Relaxed structures from a DFT study of these cases:
- As in place of one Sc atom 0.2 Å below the Al/Sc-terminated Al3Sc(111) surface
- As in place of one Sc atom 2.6 Å below the Al/Sc-terminated Al3Sc(111) surface
- As in place of one Sc atom 4.9 Å below the Al/Sc-terminated Al3Sc(111) surface

They can include metastable forms, forms that only their symmetry keeps from distorting, and reference structures, such as a clean host or a free molecule. Many lattices were held, and may come from another functional. Learned potentials proposed many of the starting structures, and made any amorphous part.

A slab (54 Al, 1 As and 17 Sc atoms), relaxed in rev-vdW-DF2 with the first 24 atoms held:
72
Lattice="10.0212 0 0 -5.0106 8.6786 0 0 0 25.3" pbc="T T F"
Sc 3.34 0 5.5
Al 8.351 0 5.5
Al 0.835 1.446 5.5
Al 5.846 1.446 5.5
Sc -1.67 2.893 5.5
Al 3.34 2.893 5.5
Al 0.835 4.339 5.5
Al 5.846 4.339 5.5
Al -1.67 5.786 5.5
Sc 3.34 5.786 5.5
Al -4.176 7.232 5.5
Al 0.835 7.232 5.5
Al 1.67 0 7.862
Sc 6.681 0 7.862
Al -0.835 1.446 7.862
Al 4.176 1.446 7.862
Sc 1.67 2.893 7.862
Al 6.681 2.893 7.862
Al -0.835 4.339 7.862
Al 4.175 4.339 7.862
Sc -3.34 5.786 7.862
Al 1.67 5.786 7.862
Al -0.835 7.232 7.862
Al 4.175 7.232 7.862
Sc 0.007 0.002 10.241
Al 5.022 0.005 10.233
Al 2.503 1.459 10.236
Al 7.52 1.452 10.237
Al 0.004 2.899 10.235
Al -2.506 4.344 10.246
Al 2.505 4.343 10.237
Sc -0.002 5.793 10.24
Al 5.016 5.788 10.244
Al -2.508 7.226 10.237
Al 2.506 7.241 10.232
Sc 5.011 2.896 10.263
Al 8.359 0.017 12.594
Al 5.852 1.439 12.6
Al 0.839 1.451 12.595
Sc -1.669 2.913 12.631
Al 3.335 2.897 12.604
Al 0.843 4.349 12.593
Al -1.68 5.782 12.62
Sc 3.352 5.8 12.614
Al 0.836 7.239 12.591
Al 5.849 7.218 12.619
Sc -1.672 8.674 12.586
Al 5.838 4.332 12.662
Sc 1.66 2.908 14.931
Sc 1.7 8.663 14.929
Al 1.708 0.015 14.976
Al -0.838 1.483 14.985
Al 4.184 1.455 15.018
Al -0.839 4.347 15.038
Sc -3.321 5.793 15.007
Al 1.703 5.799 14.962
Al 4.198 7.222 15.022
Al -0.835 7.275 14.976
Al 6.642 2.847 15.058
Al 4.158 4.31 15.064
Sc 0.047 0.089 17.278
Al 5.013 0.074 17.311
Al 2.565 1.46 17.317
Sc 0.085 5.884 17.272
Al 7.592 1.466 17.391
Al 2.511 4.432 17.354
Al 0.053 2.973 17.504
As 5.562 3.568 17.476
Al 5.008 6.039 17.549
Al -2.433 7.344 17.539
Al 2.57 7.295 17.508
Al -2.2 4.54 17.655

A slab (54 Al, 1 As and 17 Sc atoms), relaxed in rev-vdW-DF2 with the first 24 atoms held:
72
Lattice="10.0212 0 0 -5.0106 8.6786 0 0 0 25.3" pbc="T T F"
Sc 3.34 0 5.5
Al 8.351 0 5.5
Al 0.835 1.446 5.5
Al 5.846 1.446 5.5
Sc -1.67 2.893 5.5
Al 3.34 2.893 5.5
Al 0.835 4.339 5.5
Al 5.846 4.339 5.5
Al -1.67 5.786 5.5
Sc 3.34 5.786 5.5
Al -4.176 7.232 5.5
Al 0.835 7.232 5.5
Al 1.67 0 7.862
Sc 6.681 0 7.862
Al -0.835 1.446 7.862
Al 4.176 1.446 7.862
Sc 1.67 2.893 7.862
Al 6.681 2.893 7.862
Al -0.835 4.339 7.862
Al 4.175 4.339 7.862
Sc -3.34 5.786 7.862
Al 1.67 5.786 7.862
Al -0.835 7.232 7.862
Al 4.175 7.232 7.862
Sc 0.006 0.006 10.24
Al 5.016 0.006 10.249
Al 7.516 1.449 10.235
Al 2.509 1.454 10.249
Al 0.012 2.895 10.233
Al -2.508 4.349 10.235
Al 2.508 4.339 10.235
Sc 0.003 5.793 10.24
Al 5.021 5.788 10.236
Al -2.5 7.241 10.239
Al 2.502 7.243 10.234
Sc 5.014 2.897 10.251
Al 8.35 0.007 12.586
Al 0.847 1.437 12.612
Al 5.865 1.449 12.618
Sc -1.653 2.894 12.6
Al 3.335 2.91 12.618
Al 0.844 4.34 12.586
Al 5.848 4.342 12.611
Al -1.671 5.789 12.593
Sc 3.335 5.801 12.599
Al -4.169 7.232 12.593
Al 0.824 7.236 12.613
Sc 3.354 0.021 12.673
Sc 1.628 2.888 14.928
Sc -3.332 5.795 14.926
Sc 1.69 8.638 14.928
Al 1.699 0.006 15.045
Al 9.166 1.44 14.985
Al 6.668 2.878 15.049
Al -0.856 4.31 14.975
Al 4.173 4.319 15.046
Al 1.678 5.763 14.984
Al 4.165 7.197 14.974
Al -0.841 7.259 15.046
Al 4.228 1.531 15.236
Al 7.528 4.27 17.314
Sc -0.012 5.694 17.292
Al 4.951 5.757 17.312
Sc 4.943 8.618 17.291
Al 7.479 1.448 17.373
Al 2.532 4.304 17.372
Al -0.074 2.821 17.505
Al 2.487 7.127 17.502
Al -2.54 7.165 17.549
Al 2.279 1.343 17.557
Al 0.032 8.432 17.558
As 4.626 2.234 17.756

A slab (54 Al, 1 As and 17 Sc atoms), relaxed in rev-vdW-DF2 with the first 24 atoms held:
72
Lattice="10.0212 0 0 -5.0106 8.6786 0 0 0 25.3" pbc="T T F"
Sc 3.34 0 5.5
Al 8.351 0 5.5
Al 0.835 1.446 5.5
Al 5.846 1.446 5.5
Sc -1.67 2.893 5.5
Al 3.34 2.893 5.5
Al 0.835 4.339 5.5
Al 5.846 4.339 5.5
Al -1.67 5.786 5.5
Sc 3.34 5.786 5.5
Al -4.176 7.232 5.5
Al 0.835 7.232 5.5
Al 1.67 0 7.862
Sc 6.681 0 7.862
Al -0.835 1.446 7.862
Al 4.176 1.446 7.862
Sc 1.67 2.893 7.862
Al 6.681 2.893 7.862
Al -0.835 4.339 7.862
Al 4.175 4.339 7.862
Sc -3.34 5.786 7.862
Al 1.67 5.786 7.862
Al -0.835 7.232 7.862
Al 4.175 7.232 7.862
Sc -0.002 0.008 10.236
Al 7.508 1.444 10.236
Al 2.498 1.454 10.24
Al 0.006 2.898 10.237
Sc 5.008 2.888 10.241
Al -2.507 4.344 10.242
Al 2.513 4.337 10.237
Sc 0.008 5.788 10.218
Al -2.506 7.233 10.241
Al 2.507 7.235 10.239
Al 0.004 8.676 10.238
Al 5.018 5.785 10.259
Sc 3.339 0.03 12.598
Al 0.828 1.437 12.624
Al 5.844 1.455 12.622
Al 3.343 2.908 12.628
Sc 8.344 2.867 12.598
Al 0.821 4.341 12.6
Al -1.716 5.782 12.617
Sc 3.324 5.783 12.625
Al 0.825 7.224 12.602
Al 3.341 8.661 12.624
Al 5.868 4.37 12.686
Al -4.152 7.196 12.668
Al -0.844 4.281 14.928
Al -0.843 7.283 14.929
Al 4.12 1.402 15.048
Al 9.136 1.476 15.036
Sc 1.648 2.898 14.969
Al 6.66 2.949 15.009
Al 4.218 4.379 15.026
Al 1.691 5.782 15.016
Al 4.23 7.169 15.025
Al -3.356 8.617 15.003
Sc 1.653 8.663 14.972
As -2.797 5.771 15.793
Sc 9.988 0.006 17.336
Sc 4.971 2.864 17.34
Sc -0.084 5.782 17.26
Al 2.475 1.439 17.495
Al 7.475 1.444 17.507
Al -0.068 2.888 17.493
Al 2.496 4.342 17.497
Al 2.491 7.201 17.466
Al -0.062 8.673 17.491
Al 4.993 5.77 17.628
Al 7.495 4.271 17.976
Al -2.516 7.288 17.995

A slab (54 Al, 1 As and 17 Sc atoms), relaxed in rev-vdW-DF2 with the first 24 atoms held:
72
Lattice="10.0212 0 0 -5.0106 8.6786 0 0 0 25.3" pbc="T T F"
Sc 3.34 0 5.5
Al 8.351 0 5.5
Al 0.835 1.446 5.5
Al 5.846 1.446 5.5
Sc -1.67 2.893 5.5
Al 3.34 2.893 5.5
Al 0.835 4.339 5.5
Al 5.846 4.339 5.5
Al -1.67 5.786 5.5
Sc 3.34 5.786 5.5
Al -4.176 7.232 5.5
Al 0.835 7.232 5.5
Al 1.67 0 7.862
Sc 6.681 0 7.862
Al -0.835 1.446 7.862
Al 4.176 1.446 7.862
Sc 1.67 2.893 7.862
Al 6.681 2.893 7.862
Al -0.835 4.339 7.862
Al 4.175 4.339 7.862
Sc -3.34 5.786 7.862
Al 1.67 5.786 7.862
Al -0.835 7.232 7.862
Al 4.175 7.232 7.862
Sc 10.006 0 10.242
Al 7.511 1.446 10.228
Sc 5.01 2.924 10.219
Sc -0.004 5.757 10.22
Al 2.498 7.235 10.235
Al -0.036 8.677 10.239
Al 2.524 1.412 10.305
Al 0.004 2.875 10.256
Al -2.507 4.344 10.254
Al 2.506 4.34 10.251
Al 5.019 5.801 10.263
Al -2.486 7.262 10.302
Al 5.884 1.519 12.536
Al 0.868 7.153 12.541
Al 0.883 1.401 12.631
Al 3.304 2.854 12.61
Sc 8.344 2.877 12.645
Al 0.801 4.338 12.634
Al 5.812 4.33 12.638
Al -1.715 5.811 12.624
Sc 3.325 5.795 12.648
Al -4.127 7.26 12.633
Al 3.337 8.672 12.62
As 3.927 0 13.21
Sc 1.586 8.663 14.925
Sc 1.6 2.913 14.987
Al 6.669 2.878 15.041
Al -0.893 4.305 15.047
Al 4.116 4.353 15.038
Sc 6.613 5.744 14.985
Al 1.664 5.777 15.049
Al -3.391 8.667 15.017
Al 9.122 1.451 15.057
Al 4.115 7.208 15.065
Al 4.08 1.515 15.215
Al -0.93 7.147 15.209
Sc 5.008 2.909 17.368
Sc -0.002 5.755 17.373
Sc 4.97 8.672 17.354
Al 2.481 1.425 17.546
Al -0.057 2.863 17.527
Al 7.516 4.307 17.526
Al 4.956 5.798 17.529
Al 2.485 7.221 17.534
Al 7.497 1.445 17.564
Al 2.513 4.356 17.566
Al -2.528 7.243 17.568
Al -0.029 8.671 17.583

A slab (54 Al, 1 As and 17 Sc atoms), relaxed in rev-vdW-DF2 with the first 24 atoms held:
72
Lattice="10.0212 0 0 -5.0106 8.6786 0 0 0 25.3" pbc="T T F"
Sc 3.34 0 5.5
Al 8.351 0 5.5
Al 0.835 1.446 5.5
Al 5.846 1.446 5.5
Sc -1.67 2.893 5.5
Al 3.34 2.893 5.5
Al 0.835 4.339 5.5
Al 5.846 4.339 5.5
Al -1.67 5.786 5.5
Sc 3.34 5.786 5.5
Al -4.176 7.232 5.5
Al 0.835 7.232 5.5
Al 1.67 0 7.862
Sc 6.681 0 7.862
Al -0.835 1.446 7.862
Al 4.176 1.446 7.862
Sc 1.67 2.893 7.862
Al 6.681 2.893 7.862
Al -0.835 4.339 7.862
Al 4.175 4.339 7.862
Sc -3.34 5.786 7.862
Al 1.67 5.786 7.862
Al -0.835 7.232 7.862
Al 4.175 7.232 7.862
Al 5.091 0.071 10.149
Sc 9.99 0.005 10.242
Sc 5.026 2.923 10.244
Al 2.501 4.333 10.246
Al -2.603 7.214 10.162
Al 7.523 1.446 10.266
Al 2.495 1.454 10.27
Al 0.015 2.895 10.25
Al -2.503 4.338 10.264
Sc -0.009 5.81 10.288
Al 5.011 5.782 10.276
Al 2.512 7.227 10.258
As -1.303 8.095 12.16
Al 0.925 1.376 12.626
Al 3.351 2.782 12.62
Sc -1.638 2.865 12.642
Al 0.856 4.296 12.647
Al 5.847 4.312 12.642
Sc 3.348 5.738 12.644
Al 3.362 8.66 12.637
Al 5.828 1.427 12.656
Al -1.702 5.657 12.734
Al -4.145 7.224 12.656
Al 0.963 7.171 12.736
Al -0.808 1.431 15.043
Al 4.175 1.35 14.999
Sc 1.692 2.856 14.989
Al 4.168 4.304 15.036
Sc 6.668 5.721 15.032
Al -3.26 8.627 14.976
Sc 1.723 8.659 15.036
Al 6.742 2.85 15.051
Al -0.819 4.278 15.088
Al 1.713 5.737 15.091
Al -0.843 7.238 15.105
Al 4.175 7.155 15.065
Sc 5.041 2.85 17.328
Sc 5.031 8.626 17.333
Sc 0.029 5.725 17.395
Al 2.55 1.373 17.5
Al 0.01 2.835 17.549
Al 4.999 5.741 17.54
Al 7.552 1.433 17.578
Al -2.464 4.27 17.554
Al 2.549 4.295 17.582
Al -2.472 7.194 17.582
Al 2.539 7.161 17.567
Al 0.016 8.633 17.564
